Relaxed structures from a DFT study of SiH2(NMe2)2 adsorbed on a free monolayer of MoS2

They can include metastable forms and reference structures, such as a clean host or a free molecule. Learned potentials proposed many of the starting structures, and made any amorphous part.

A slab (C4H14Mo16N2S32Si), relaxed in r2SCAN+rVV10 with the first atom held:
69
Lattice="12.6927 0 0 -6.3464 10.9922 0 0 0 24" pbc="T T F"
S 1.587 0.916 5
S 4.758 0.915 4.998
S 7.934 0.914 4.999
S 11.106 0.915 5.001
S -0.001 3.663 5
S 3.172 3.662 4.999
S 6.345 3.663 4.998
S 9.52 3.663 5
S -1.587 6.412 5.002
S 1.586 6.412 5.002
S 4.759 6.412 5
S 7.933 6.412 5
S -3.174 9.159 5
S 0 9.159 5.001
S 3.173 9.159 5.002
S 6.346 9.159 5.001
Mo -0.001 1.832 6.555
Mo 3.174 1.832 6.557
Mo 6.346 1.83 6.553
Mo 9.519 1.831 6.556
Mo -1.587 4.579 6.557
Mo 1.587 4.578 6.555
Mo 4.758 4.579 6.554
Mo 7.933 4.579 6.553
Mo -3.174 7.327 6.556
Mo 0 7.327 6.558
Mo 3.173 7.327 6.557
Mo 6.346 7.327 6.556
Mo -4.76 10.075 6.555
Mo -1.587 10.076 6.554
Mo 1.587 10.075 6.556
Mo 4.76 10.075 6.557
S 1.584 0.914 8.109
S 4.763 0.915 8.109
S 7.932 0.915 8.111
S 11.106 0.916 8.112
S 0.001 3.663 8.112
S 3.174 3.665 8.111
S 6.345 3.662 8.105
S 9.518 3.663 8.111
S -1.588 6.411 8.112
S 1.587 6.41 8.113
S 4.76 6.41 8.111
S 7.932 6.41 8.111
S -3.173 9.161 8.112
S -0.001 9.161 8.112
S 3.173 9.159 8.112
S 6.347 9.16 8.112
H 6.639 2.397 10.72
H 5.407 4.516 10.732
H 3.313 0.437 10.853
H 2.058 2.616 10.906
H 5.793 0.902 11.141
N 4.598 2.625 11.163
H 3.696 4.518 11.178
C 5.873 1.966 11.375
C 4.662 4.057 11.392
Si 3.131 1.768 11.481
H 6.232 2.065 12.411
H 4.941 4.305 12.428
N 2.652 1.445 13.097
H -2.719 10.586 13.183
H 1.588 3.237 13.304
C 3.185 0.332 13.854
C 2.003 2.441 13.924
H -3.957 10.827 14.423
H 1.18 1.994 14.494
H 3.956 0.647 14.572
H 2.695 2.898 14.647

A slab (C4H14Mo16N2S32Si), relaxed in r2SCAN+rVV10 with the first atom held:
69
Lattice="12.6927 0 0 -6.3464 10.9922 0 0 0 24" pbc="T T F"
S 1.587 0.916 5
S 4.763 0.916 5.005
S 7.935 0.916 5.01
S 11.107 0.916 5.008
S 0.002 3.665 5.005
S 3.174 3.666 5.002
S 6.349 3.664 5.006
S 9.52 3.663 5.007
S -1.584 6.414 5.007
S 1.588 6.414 5.009
S 4.76 6.415 5.007
S 7.934 6.413 5.008
S -3.171 9.16 5.006
S 0.003 9.161 5.01
S 3.174 9.161 5.011
S 6.346 9.161 5.007
Mo 0.003 1.832 6.561
Mo 3.173 1.833 6.557
Mo 6.348 1.833 6.562
Mo 9.521 1.833 6.564
Mo -1.586 4.581 6.56
Mo 1.589 4.58 6.561
Mo 4.761 4.58 6.558
Mo 7.934 4.581 6.562
Mo -3.172 7.329 6.562
Mo 0.001 7.328 6.565
Mo 3.174 7.329 6.565
Mo 6.348 7.329 6.563
Mo -4.758 10.078 6.558
Mo -1.586 10.077 6.562
Mo 1.588 10.077 6.566
Mo 4.761 10.077 6.565
S 1.591 0.917 8.114
S 4.757 0.919 8.113
S 7.933 0.918 8.12
S 11.111 0.918 8.12
S 0 3.665 8.113
S 3.176 3.661 8.113
S 6.346 3.666 8.117
S 9.522 3.666 8.118
S -1.586 6.411 8.118
S 1.588 6.41 8.12
S 4.761 6.41 8.118
S 7.934 6.413 8.118
S -3.174 9.162 8.117
S -0.001 9.161 8.12
S 3.175 9.161 8.121
S 6.35 9.162 8.118
H 3.761 0.081 10.792
H 5.007 2.191 10.78
H 1.693 4.171 10.823
H 0.424 1.999 10.882
H 2.043 0.094 11.211
N 2.956 1.981 11.192
H 4.162 3.696 11.167
C 3.009 0.551 11.437
C 4.232 2.635 11.417
Si 1.489 2.85 11.467
H 3.27 0.311 12.478
H 4.573 2.549 12.46
N 0.976 3.202 13.066
H 1.962 5.048 13.142
H -0.106 1.422 13.278
C 1.499 4.325 13.816
C 0.301 2.225 13.895
H -0.533 2.689 14.436
H 0.693 4.838 14.356
H 0.971 1.777 14.641
H 2.25 4.019 14.557

A slab (C4H14Mo16N2S32Si), relaxed in r2SCAN+rVV10 with the first atom held:
69
Lattice="12.6927 0 0 -6.3464 10.9922 0 0 0 24" pbc="T T F"
S 1.587 0.916 5
S 4.76 0.917 5.001
S 7.933 0.915 5.001
S 11.105 0.915 5.001
S -0.003 3.662 4.997
S 3.175 3.665 4.998
S 6.346 3.665 5
S 9.519 3.663 4.999
S -1.589 6.413 4.999
S 1.588 6.415 4.999
S 4.758 6.413 5.005
S 7.932 6.414 5.001
S -3.173 9.161 5.002
S -0.001 9.162 5
S 3.173 9.157 5.004
S 6.346 9.16 5.002
Mo 1.583 4.58 6.549
Mo 0 1.832 6.555
Mo 3.173 1.833 6.555
Mo 6.347 1.832 6.556
Mo 9.519 1.832 6.556
Mo -1.587 4.58 6.554
Mo 4.76 4.58 6.558
Mo 7.934 4.581 6.554
Mo -3.174 7.329 6.557
Mo -0.002 7.328 6.553
Mo 3.172 7.327 6.564
Mo 6.346 7.328 6.558
Mo -4.759 10.077 6.556
Mo -1.587 10.077 6.557
Mo 1.586 10.076 6.556
Mo 4.76 10.076 6.557
S 1.587 0.918 8.112
S 4.759 0.919 8.113
S 7.933 0.916 8.112
S 11.106 0.916 8.112
S 0 3.665 8.11
S 3.166 3.668 8.105
S 6.351 3.664 8.109
S 9.52 3.665 8.11
S -1.587 6.412 8.11
S 1.578 6.405 8.108
S 4.762 6.41 8.118
S 7.933 6.412 8.113
S -3.173 9.161 8.113
S 0 9.159 8.112
S 3.172 9.163 8.113
S 6.349 9.162 8.111
H 3.017 7.337 10.392
H 4.591 3.556 10.491
H 4.825 8.708 10.78
H 2.109 3.327 10.946
H 5.422 4.986 11.13
C 4.649 4.245 11.344
H 6.365 8.102 11.414
N 3.378 4.891 11.588
Si 3.2 6.595 11.67
C 5.338 8.386 11.687
C 2.298 3.958 11.826
H 1.377 4.493 12.061
H 4.969 3.658 12.217
N 4.634 7.278 12.294
H 5.404 9.248 12.365
H 1.954 6.773 12.473
H 2.531 3.289 12.666
H 6.281 6.454 13.323
C 5.252 6.79 13.509
H 4.691 5.942 13.906
H 5.292 7.568 14.283

The free adsorbate (C4H14N2Si), relaxed in r2SCAN+rVV10:
21
C4H14N2Si
Si -0.642 -0.349 -0.932
H -1.697 0.508 -1.525
H -0.44 -1.668 -1.578
C -1.842 0.292 1.479
N -1.195 -0.707 0.655
C -0.645 -1.804 1.424
H -2.269 1.079 0.855
H -2.656 -0.156 2.061
H -1.147 0.761 2.192
H -1.433 -2.302 2.003
H -0.198 -2.545 0.761
H 0.126 -1.473 2.135
C 0.906 1.946 -1.037
N 0.826 0.508 -1.187
C 2.116 -0.143 -1.089
H 1.564 2.377 -1.801
H -0.082 2.394 -1.154
H 1.302 2.243 -0.055
H 2.011 -1.218 -1.243
H 2.592 0.016 -0.111
H 2.801 0.241 -1.854
